Relaxed structures from a DFT study of Br2 adsorbed on hydroxylated α-Al2O3(0001), with 15.3 bridging OH per nm²

They can include metastable forms and reference structures, such as a clean host or a free molecule. Learned potentials proposed many of the starting structures, and made any amorphous part.

A slab (Al49Br2H21O84), relaxed in r2SCAN+rVV10 with the first 35 atoms held:
156
Lattice="12.5758 0 0 -6.2879 10.891 0 0 0 24" pbc="T T F"
Al 0.001 0 5
Al 8.085 1.556 5
Al 3.594 3.112 5
Al -0.897 4.668 5
Al 7.187 6.224 5
Al 2.696 7.78 5
Al -1.796 9.335 5
O 11.002 0.59 5.137
O 1.299 1.069 5.137
O 3.871 1.453 5.137
O 6.511 2.146 5.137
O 9.383 2.625 5.137
O -0.621 3.009 5.137
O 2.019 3.702 5.137
O 4.892 4.181 5.137
O 7.464 4.565 5.137
O -2.472 5.258 5.137
O 0.401 5.737 5.137
O 2.972 6.121 5.137
O 5.612 6.814 5.137
O -4.091 7.293 5.137
O -1.519 7.677 5.137
O 1.121 8.369 5.137
O 3.994 8.848 5.137
O 6.565 9.233 5.137
O -3.37 9.925 5.137
O -0.498 10.404 5.137
O 2.074 10.789 5.137
Al 5.391 1.038 6.002
Al 0.899 2.594 6.002
Al 8.984 4.149 6.002
Al 4.492 5.705 6.002
Al 0.001 7.261 6.002
Al -4.49 8.817 6.002
Al 3.594 10.373 6.002
Al 2.696 0.518 6.28
Al 10.78 2.075 6.281
Al 6.29 3.631 6.28
Al 1.796 5.188 6.279
Al -2.694 6.743 6.281
Al 5.391 8.299 6.281
Al 0.899 9.854 6.28
O 4.276 0.066 7.28
O 6.789 0.559 7.278
O 9.598 0.933 7.278
O -0.215 1.622 7.281
O 2.298 2.117 7.279
O 5.107 2.49 7.278
O 7.869 3.177 7.281
O 10.382 3.67 7.277
O 0.616 4.045 7.28
O 3.377 4.733 7.28
O 5.89 5.226 7.278
O 8.699 5.6 7.278
O -1.115 6.289 7.278
O 1.4 6.782 7.278
O 4.207 7.155 7.28
O 6.97 7.845 7.28
O -3.092 8.339 7.277
O -0.284 8.713 7.278
O 2.479 9.401 7.279
O 4.992 9.894 7.278
O -4.775 10.269 7.279
Al 3.596 3.111 8.14
Al -0.899 4.667 8.15
Al 8.088 1.554 8.153
Al 7.189 6.222 8.152
Al 2.695 7.78 8.151
Al -1.797 9.334 8.152
Al -6.286 10.889 8.153
Al 5.392 1.035 8.611
Al 0.896 2.594 8.613
Al 8.98 4.149 8.613
Al 4.492 5.707 8.607
Al -0.005 7.267 8.609
Al -4.494 8.817 8.613
Al 3.592 10.373 8.613
O 8.361 0.12 9.463
O 11.187 0.477 9.467
O 1.114 0.965 9.467
O 3.867 1.673 9.457
O 6.695 2.034 9.467
O 9.199 2.519 9.466
O -0.621 3.233 9.464
O 2.208 3.597 9.473
O 4.706 4.075 9.467
O 7.461 4.788 9.464
O -2.288 5.144 9.467
O 0.209 5.633 9.458
O 2.97 6.337 9.466
O 5.797 6.701 9.465
O 8.299 7.186 9.465
O -1.522 7.901 9.462
O 1.307 8.258 9.463
O 3.808 8.739 9.466
O 6.564 9.456 9.464
O -3.187 9.813 9.467
O -0.684 10.298 9.465
Al 2.694 0.512 10.393
Al 10.782 2.073 10.391
Al 6.298 3.628 10.393
Al 1.777 5.197 10.369
Al -2.693 6.74 10.39
Al 5.394 8.296 10.391
Al 0.9 9.853 10.391
Al 12.553 0.019 10.726
Al 8.065 1.575 10.725
Al 3.588 3.103 10.696
Al -0.921 4.686 10.724
Al 7.168 6.244 10.723
Al 2.676 7.802 10.724
Al -1.818 9.355 10.724
O 6.936 0.445 11.606
O 9.607 1.099 11.568
O -0.422 1.541 11.626
O 2.449 2.015 11.603
O 5.116 2.655 11.565
O 7.663 3.098 11.625
O -2.04 3.555 11.611
O 0.635 4.223 11.562
O 3.23 4.673 11.605
O 6.028 5.116 11.599
H 3.985 5.299 11.58
O 8.706 5.764 11.566
O -1.32 6.208 11.623
O 1.544 6.667 11.587
H -0.568 6.825 11.645
O 4.217 7.312 11.561
O 6.763 7.763 11.626
O -2.946 8.223 11.606
O -0.277 8.88 11.568
O 2.272 9.319 11.627
O 5.138 9.775 11.605
O -4.769 10.44 11.57
O -2.222 10.877 11.624
H 4.819 0.6 11.654
H 0.333 2.153 11.651
H 8.413 3.715 11.655
H 7.517 8.376 11.655
H 3.024 9.935 11.655
H 7.308 0.172 12.448
H -1.662 3.277 12.448
H -2.57 7.947 12.444
H 5.506 9.498 12.447
H 9.775 1.343 12.477
H 2.8 1.755 12.458
H 5.272 2.884 12.481
H 0.78 4.443 12.484
H 6.366 4.854 12.459
H 8.877 6.001 12.477
H 1.83 6.444 12.477
H 4.383 7.524 12.48
H -0.111 9.123 12.478
H -4.599 10.676 12.482
Br 3.022 4.57 13.949
Br 2.796 4.518 16.321

A slab (Al49Br2H21O84), relaxed in r2SCAN+rVV10 with the first 35 atoms held:
156
Lattice="12.5758 0 0 -6.2879 10.891 0 0 0 24" pbc="T T F"
Al 0.001 0 5
Al 8.085 1.556 5
Al 3.594 3.112 5
Al -0.897 4.668 5
Al 7.187 6.224 5
Al 2.696 7.78 5
Al -1.796 9.335 5
O 11.002 0.59 5.137
O 1.299 1.069 5.137
O 3.871 1.453 5.137
O 6.511 2.146 5.137
O 9.383 2.625 5.137
O -0.621 3.009 5.137
O 2.019 3.702 5.137
O 4.892 4.181 5.137
O 7.464 4.565 5.137
O -2.472 5.258 5.137
O 0.401 5.737 5.137
O 2.972 6.121 5.137
O 5.612 6.814 5.137
O -4.091 7.293 5.137
O -1.519 7.677 5.137
O 1.121 8.369 5.137
O 3.994 8.848 5.137
O 6.565 9.233 5.137
O -3.37 9.925 5.137
O -0.498 10.404 5.137
O 2.074 10.789 5.137
Al 5.391 1.038 6.002
Al 0.899 2.594 6.002
Al 8.984 4.149 6.002
Al 4.492 5.705 6.002
Al 0.001 7.261 6.002
Al -4.49 8.817 6.002
Al 3.594 10.373 6.002
Al 2.695 0.521 6.28
Al 10.78 2.075 6.281
Al 6.289 3.631 6.28
Al 1.797 5.187 6.282
Al -2.694 6.741 6.281
Al 5.39 8.298 6.281
Al 0.9 9.854 6.28
O 4.274 0.066 7.279
O 6.791 0.558 7.275
O 9.601 0.931 7.277
O -0.215 1.623 7.279
O 2.297 2.117 7.277
O 5.109 2.49 7.276
O 7.871 3.175 7.28
O 10.382 3.672 7.277
O 0.614 4.047 7.278
O 3.378 4.734 7.279
O 5.89 5.226 7.277
O 8.698 5.601 7.28
O -1.117 6.292 7.284
O 1.397 6.783 7.279
O 4.208 7.156 7.28
O 6.97 7.844 7.282
O -3.094 8.338 7.282
O -0.286 8.711 7.279
O 2.48 9.399 7.28
O 4.996 9.891 7.279
O -4.777 10.266 7.279
Al 0.001 0.003 8.15
Al 7.184 6.22 8.149
Al -1.797 9.338 8.143
Al 8.091 1.551 8.151
Al 3.595 3.114 8.152
Al -0.897 4.667 8.155
Al 2.695 7.776 8.153
Al 5.394 1.042 8.605
Al 0.896 2.6 8.614
Al 8.982 4.144 8.611
Al 4.485 5.704 8.614
Al -0.006 7.264 8.614
Al -4.496 8.816 8.607
Al 3.597 10.368 8.613
O 3.876 1.69 9.447
O 8.365 0.117 9.46
O 11.196 0.469 9.462
O 1.116 0.96 9.46
O 6.702 2.026 9.463
O 9.205 2.515 9.466
O -0.623 3.238 9.462
O 2.203 3.598 9.463
O 4.707 4.076 9.466
O 7.458 4.778 9.461
O -2.294 5.148 9.467
O 0.205 5.638 9.47
O 2.966 6.345 9.463
O 5.794 6.695 9.471
O 8.288 7.187 9.475
O -1.535 7.909 9.473
O 1.301 8.259 9.467
O 3.811 8.74 9.471
O 6.572 9.44 9.48
O -3.197 9.825 9.472
O -0.677 10.298 9.452
Al 2.716 0.568 10.373
Al 10.796 2.07 10.388
Al 6.288 3.606 10.39
Al 1.791 5.189 10.394
Al -2.708 6.744 10.378
Al 5.391 8.286 10.405
Al 0.905 9.852 10.388
Al 12.568 0.003 10.717
Al 8.078 1.567 10.723
Al 3.574 3.148 10.732
Al -0.929 4.701 10.731
Al 7.145 6.197 10.717
Al 2.671 7.799 10.725
Al -1.801 9.379 10.703
O 4.082 0.006 11.587
O 6.943 0.44 11.601
H 4.823 0.632 11.642
O 9.621 1.09 11.561
O -0.405 1.529 11.605
O 2.427 2.02 11.569
H 0.354 2.136 11.646
O 5.111 2.636 11.558
O 7.668 3.083 11.625
O -2.042 3.554 11.614
H 8.425 3.691 11.647
O 0.611 4.228 11.569
O 3.164 4.663 11.629
O 6.025 5.072 11.602
O 8.704 5.782 11.558
O -1.354 6.24 11.621
O 1.535 6.676 11.603
O 4.207 7.318 11.572
O -3.021 8.302 11.606
O -0.291 8.879 11.571
O 2.271 9.32 11.626
O 5.17 9.766 11.613
O -4.731 10.499 11.623
H 3.91 5.285 11.658
H -0.598 6.852 11.655
O 6.72 7.679 11.672
H -4.289 9.634 11.655
H 3.019 9.94 11.65
H 7.551 8.144 11.802
H 7.31 0.168 12.445
H 2.659 1.703 12.447
H -1.655 3.272 12.446
H 1.897 6.403 12.449
H 9.802 1.31 12.475
H 5.279 2.847 12.476
H 0.799 4.429 12.485
H 6.383 4.811 12.452
H 8.909 5.92 12.481
H 4.383 7.561 12.48
H -2.686 8.058 12.474
H -0.132 9.143 12.477
H 5.516 9.554 12.485
Br -4.801 10.712 14.036
Br -4.885 10.845 16.395

A slab (Al49Br2H21O84), relaxed in r2SCAN+rVV10 with the first 35 atoms held:
156
Lattice="12.5758 0 0 -6.2879 10.891 0 0 0 24" pbc="T T F"
Al 0.001 0 5
Al 8.085 1.556 5
Al 3.594 3.112 5
Al -0.897 4.668 5
Al 7.187 6.224 5
Al 2.696 7.78 5
Al -1.796 9.335 5
O 11.002 0.59 5.137
O 1.299 1.069 5.137
O 3.871 1.453 5.137
O 6.511 2.146 5.137
O 9.383 2.625 5.137
O -0.621 3.009 5.137
O 2.019 3.702 5.137
O 4.892 4.181 5.137
O 7.464 4.565 5.137
O -2.472 5.258 5.137
O 0.401 5.737 5.137
O 2.972 6.121 5.137
O 5.612 6.814 5.137
O -4.091 7.293 5.137
O -1.519 7.677 5.137
O 1.121 8.369 5.137
O 3.994 8.848 5.137
O 6.565 9.233 5.137
O -3.37 9.925 5.137
O -0.498 10.404 5.137
O 2.074 10.789 5.137
Al 5.391 1.038 6.002
Al 0.899 2.594 6.002
Al 8.984 4.149 6.002
Al 4.492 5.705 6.002
Al 0.001 7.261 6.002
Al -4.49 8.817 6.002
Al 3.594 10.373 6.002
Al 2.696 0.519 6.281
Al 10.78 2.075 6.28
Al 6.289 3.631 6.281
Al 1.797 5.187 6.281
Al -2.694 6.743 6.28
Al 5.39 8.299 6.281
Al 0.899 9.854 6.28
O 4.275 0.066 7.281
O 6.789 0.559 7.278
O 9.598 0.933 7.279
O -0.216 1.621 7.28
O 2.297 2.115 7.278
O 5.106 2.489 7.279
O 7.868 3.177 7.281
O 10.382 3.67 7.277
O 0.615 4.044 7.278
O 3.377 4.733 7.281
O 5.89 5.227 7.278
O 8.699 5.601 7.278
O -1.115 6.289 7.279
O 1.399 6.782 7.277
O 4.208 7.156 7.279
O 6.97 7.845 7.28
O -3.093 8.339 7.277
O -0.283 8.713 7.278
O 2.479 9.401 7.279
O 4.993 9.895 7.278
O -4.774 10.268 7.279
Al -0.897 4.667 8.148
Al 2.696 7.778 8.15
Al 8.086 1.554 8.151
Al 3.595 3.11 8.151
Al 7.187 6.222 8.15
Al -1.795 9.334 8.15
Al -6.286 10.89 8.15
Al 5.387 1.038 8.611
Al 0.896 2.594 8.611
Al 8.979 4.149 8.61
Al 4.489 5.706 8.611
Al -0.002 7.262 8.61
Al -4.494 8.818 8.611
Al 3.591 10.373 8.611
O 8.361 0.121 9.462
O 11.186 0.478 9.468
O 1.113 0.965 9.466
O 3.869 1.677 9.464
O 6.694 2.034 9.468
O 9.196 2.52 9.466
O -0.623 3.232 9.463
O 2.202 3.59 9.47
O 4.704 4.077 9.466
O 7.462 4.788 9.463
O -2.289 5.145 9.464
O 0.214 5.632 9.462
O 2.97 6.344 9.463
O 5.796 6.701 9.468
O 8.298 7.188 9.465
O -1.522 7.9 9.459
O 1.307 8.258 9.463
O 3.808 8.744 9.465
O 6.564 9.456 9.463
O -3.187 9.813 9.47
O -0.686 10.299 9.465
Al 2.697 0.517 10.386
Al 10.78 2.073 10.387
Al 6.289 3.629 10.386
Al 1.796 5.186 10.387
Al -2.694 6.741 10.381
Al 5.391 8.297 10.386
Al 0.9 9.853 10.383
Al 12.554 0.021 10.721
Al 8.062 1.576 10.723
Al 3.57 3.133 10.723
Al -0.922 4.686 10.716
Al 7.165 6.244 10.722
Al 2.673 7.8 10.72
Al -1.818 9.354 10.723
O 6.936 0.443 11.607
O 9.604 1.099 11.567
O -0.422 1.542 11.628
O 2.448 1.997 11.611
O 5.112 2.656 11.568
O 7.662 3.098 11.628
O -2.046 3.556 11.608
H 8.415 3.713 11.648
O 0.617 4.215 11.57
O 3.169 4.654 11.629
O 6.04 5.111 11.61
O 8.707 5.768 11.567
O -1.319 6.209 11.619
O 1.545 6.67 11.605
H -0.566 6.824 11.632
O 4.214 7.323 11.567
O 6.764 7.765 11.628
O -2.938 8.219 11.612
H 7.518 8.38 11.65
O -0.271 8.875 11.552
O 2.272 9.321 11.627
O 5.142 9.778 11.61
H 3.025 9.936 11.65
O -4.768 10.434 11.569
O -2.218 10.875 11.631
H 4.826 0.595 11.65
H 0.329 2.159 11.652
H 3.921 5.271 11.65
H 7.324 0.151 12.435
H 2.852 1.71 12.433
H -1.647 3.276 12.436
H 6.44 4.825 12.435
H 1.929 6.391 12.44
H -2.526 7.916 12.426
H 5.54 9.491 12.435
H 9.77 1.36 12.473
H 5.28 2.92 12.472
H 0.755 4.527 12.465
H 8.875 6.033 12.471
H 4.378 7.584 12.472
H -0.087 9.077 12.468
H -4.605 10.703 12.472
Br -1.12 7.727 14.831
Br 0.152 5.829 14.937
